Relaxed structures: Fm-3m Au(111) on Pna21 CdP2(100)

15 cells of Au(111) on 4 of CdP2(100), with [31-4] along [001]; the film is strained by +3.9% and −2.0% in the plane and −1.3% along its normal. The learned potential PET-MAD placed the film on the substrate, for up to three pairs of terminations. DFT then relaxed up to 6 Å on each side of the interface, with the rest of the substrate held and the rest of the film rigid, and the same atoms of each slab alone.

The interface (Au75Cd32P64), relaxed in r2SCAN+rVV10:
171
Lattice="10.3401 0 0 0 10.8047 0 0 0 43.2" pbc="T T F"
P 4.522 2.499 6.929
P 9.692 2.499 6.929
P 4.522 7.901 6.929
P 9.692 7.901 6.929
Cd 2.795 0.645 7.214
Cd 7.965 0.645 7.214
Cd 2.795 6.047 7.214
Cd 7.965 6.047 7.214
P 3.411 3.843 8.221
P 8.581 3.843 8.221
P 3.411 9.245 8.221
P 8.581 9.245 8.221
P 0.71 1.497 8.373
P 5.88 1.497 8.373
P 0.71 6.899 8.373
P 5.88 6.899 8.373
P 1.788 3.017 9.479
P 6.958 3.017 9.479
P 1.788 8.42 9.479
P 6.958 8.42 9.479
Cd 0.014 4.845 9.82
Cd 5.185 4.845 9.82
Cd 0.014 10.248 9.82
Cd 5.185 10.248 9.82
Cd 2.588 2.16 11.713
Cd 7.758 2.16 11.713
Cd 2.588 7.562 11.713
Cd 7.758 7.562 11.713
P 4.375 0.318 12.048
P 9.545 0.318 12.048
P 4.375 5.72 12.048
P 9.545 5.72 12.048
P 3.357 4.176 13.172
P 8.527 4.176 13.172
P 3.357 9.579 13.172
P 8.527 9.579 13.172
P 0.772 1.226 13.296
P 5.942 1.226 13.296
P 0.772 6.628 13.296
P 5.942 6.628 13.296
P 1.79 5.085 14.42
P 6.96 5.085 14.42
P 1.79 10.487 14.42
P 6.96 10.487 14.42
Cd 0.003 3.242 14.755
Cd 5.173 3.242 14.755
Cd 0.003 8.645 14.755
Cd 5.173 8.645 14.755
Cd 2.588 0.541 16.672
Cd 7.758 0.541 16.672
Cd 2.588 5.944 16.672
Cd 7.758 5.944 16.672
P 4.375 2.384 17.008
P 9.545 2.384 17.008
P 4.375 7.786 17.008
P 9.545 7.786 17.008
P 3.357 3.927 18.131
P 8.527 3.927 18.131
P 3.357 9.33 18.131
P 8.527 9.33 18.131
P 0.772 1.475 18.256
P 5.942 1.475 18.256
P 0.772 6.878 18.256
P 5.942 6.878 18.256
P 1.79 3.019 19.379
P 6.96 3.019 19.379
P 1.79 8.421 19.379
P 6.96 8.421 19.379
Cd 0.003 4.861 19.714
Cd 5.173 4.861 19.714
Cd 0.003 10.264 19.714
Cd 5.173 10.264 19.714
Cd 7.785 2.118 21.603
Cd 2.623 2.187 21.642
Cd 2.567 7.596 21.643
Cd 7.762 7.57 21.621
P 4.306 5.714 21.939
P 9.526 5.733 21.943
P 4.443 0.341 21.986
P 9.605 0.326 21.964
P 8.43 4.199 23.023
P 3.287 4.222 23.134
P 5.925 6.59 23.138
P 3.36 9.628 23.09
P 8.577 9.563 23.061
P 0.782 1.3 23.212
P 0.746 6.648 23.192
P 6.045 1.176 23.26
P 6.934 5.109 24.341
P 1.68 5.109 24.391
P 7.008 10.353 24.375
P 1.923 10.664 24.423
Cd 5.083 3.14 24.612
Cd 10.129 3.246 24.626
Cd 5.122 8.468 24.611
Cd 0.129 8.737 24.587
Au 3.061 1.114 26.114
Au 6.489 4.732 26.749
Au 1.722 5.917 26.687
Au 7.748 10.507 26.671
Au 8.477 2.457 26.845
Au 4.38 6.772 26.81
Au 0.208 0.088 26.907
Au 5.686 1.705 26.941
Au 9.304 5.17 26.876
Au 7.026 7.621 26.861
Au 2.186 8.75 26.875
Au 0.967 2.898 27.04
Au 3.698 3.788 26.957
Au 4.831 9.711 27.003
Au 9.761 7.989 27.051
Au 6.128 0.053 29.219
Au 8.852 0.726 29.155
Au 4.023 2.108 29.223
Au 6.821 2.985 29.193
Au 2.055 4.322 29.222
Au 4.837 5.096 29.18
Au 7.568 5.835 29.175
Au 10.335 6.403 29.238
Au 2.702 7.149 29.185
Au 5.419 7.97 29.244
Au 8.15 8.726 29.221
Au 3.311 10.114 29.238
Au 1.316 1.358 29.262
Au 9.603 3.573 29.255
Au 0.612 9.328 29.256
Au 4.509 0.525 31.538
Au 7.266 1.245 31.538
Au 10.024 1.966 31.538
Au 2.441 2.686 31.538
Au 5.198 3.406 31.538
Au 7.956 4.127 31.538
Au 0.373 4.847 31.538
Au 3.13 5.567 31.538
Au 5.888 6.287 31.538
Au 8.645 7.008 31.538
Au 1.062 7.728 31.538
Au 3.82 8.448 31.538
Au 6.577 9.169 31.538
Au 9.334 9.889 31.538
Au 1.752 10.609 31.538
Au 0.139 0.301 33.873
Au 2.897 1.021 33.873
Au 5.654 1.741 33.873
Au 8.411 2.461 33.873
Au 0.829 3.182 33.873
Au 3.586 3.902 33.873
Au 6.343 4.622 33.873
Au 9.101 5.343 33.873
Au 1.518 6.063 33.873
Au 4.275 6.783 33.873
Au 7.033 7.504 33.873
Au 9.79 8.224 33.873
Au 2.207 8.944 33.873
Au 4.965 9.665 33.873
Au 7.722 10.385 33.873
Au 6.109 0.082 36.262
Au 8.867 0.802 36.262
Au 1.284 1.523 36.262
Au 4.041 2.243 36.262
Au 6.798 2.963 36.262
Au 9.556 3.683 36.262
Au 1.973 4.404 36.262
Au 4.731 5.124 36.262
Au 7.488 5.845 36.262
Au 10.245 6.565 36.262
Au 2.663 7.285 36.262
Au 5.42 8.005 36.262
Au 8.177 8.726 36.262
Au 0.594 9.446 36.262
Au 3.352 10.166 36.262

The strained slab of Fm-3m Au(111) alone (Au75), relaxed in r2SCAN+rVV10:
75
Lattice="10.3401 0 0 0 10.8047 0 0 0 23.04" pbc="T T F"
Au 0.213 0.217 6.872
Au 2.97 0.938 6.872
Au 5.728 1.658 6.872
Au 8.485 2.378 6.872
Au 0.902 3.099 6.872
Au 3.659 3.819 6.872
Au 6.417 4.539 6.872
Au 9.174 5.26 6.872
Au 1.591 5.98 6.872
Au 4.349 6.7 6.872
Au 7.106 7.42 6.872
Au 9.864 8.141 6.872
Au 2.281 8.861 6.872
Au 5.038 9.581 6.872
Au 7.796 10.302 6.872
Au 6.166 0.028 9.215
Au 8.923 0.749 9.215
Au 1.34 1.469 9.215
Au 4.098 2.189 9.215
Au 6.855 2.91 9.215
Au 9.612 3.63 9.215
Au 2.03 4.35 9.215
Au 4.787 5.07 9.215
Au 7.544 5.791 9.215
Au 10.302 6.511 9.215
Au 2.719 7.231 9.215
Au 5.476 7.952 9.215
Au 8.234 8.672 9.215
Au 0.651 9.392 9.215
Au 3.408 10.113 9.215
Au 4.532 0.543 11.52
Au 7.29 1.263 11.52
Au 10.047 1.983 11.52
Au 2.465 2.704 11.52
Au 5.222 3.424 11.52
Au 7.979 4.144 11.52
Au 0.397 4.865 11.52
Au 3.154 5.585 11.52
Au 5.911 6.305 11.52
Au 8.669 7.026 11.52
Au 1.086 7.746 11.52
Au 3.843 8.466 11.52
Au 6.601 9.187 11.52
Au 9.358 9.907 11.52
Au 1.775 10.627 11.52
Au 0.163 0.318 13.856
Au 2.92 1.039 13.856
Au 5.677 1.759 13.856
Au 8.435 2.479 13.856
Au 0.852 3.2 13.856
Au 3.609 3.92 13.856
Au 6.367 4.64 13.856
Au 9.124 5.361 13.856
Au 1.541 6.081 13.856
Au 4.299 6.801 13.856
Au 7.056 7.521 13.856
Au 9.813 8.242 13.856
Au 2.231 8.962 13.856
Au 4.988 9.683 13.856
Au 7.745 10.403 13.856
Au 6.133 0.1 16.245
Au 8.89 0.82 16.245
Au 1.307 1.54 16.245
Au 4.065 2.261 16.245
Au 6.822 2.981 16.245
Au 9.579 3.701 16.245
Au 1.997 4.422 16.245
Au 4.754 5.142 16.245
Au 7.511 5.862 16.245
Au 10.269 6.583 16.245
Au 2.686 7.303 16.245
Au 5.443 8.023 16.245
Au 8.201 8.744 16.245
Au 0.618 9.464 16.245
Au 3.375 10.184 16.245
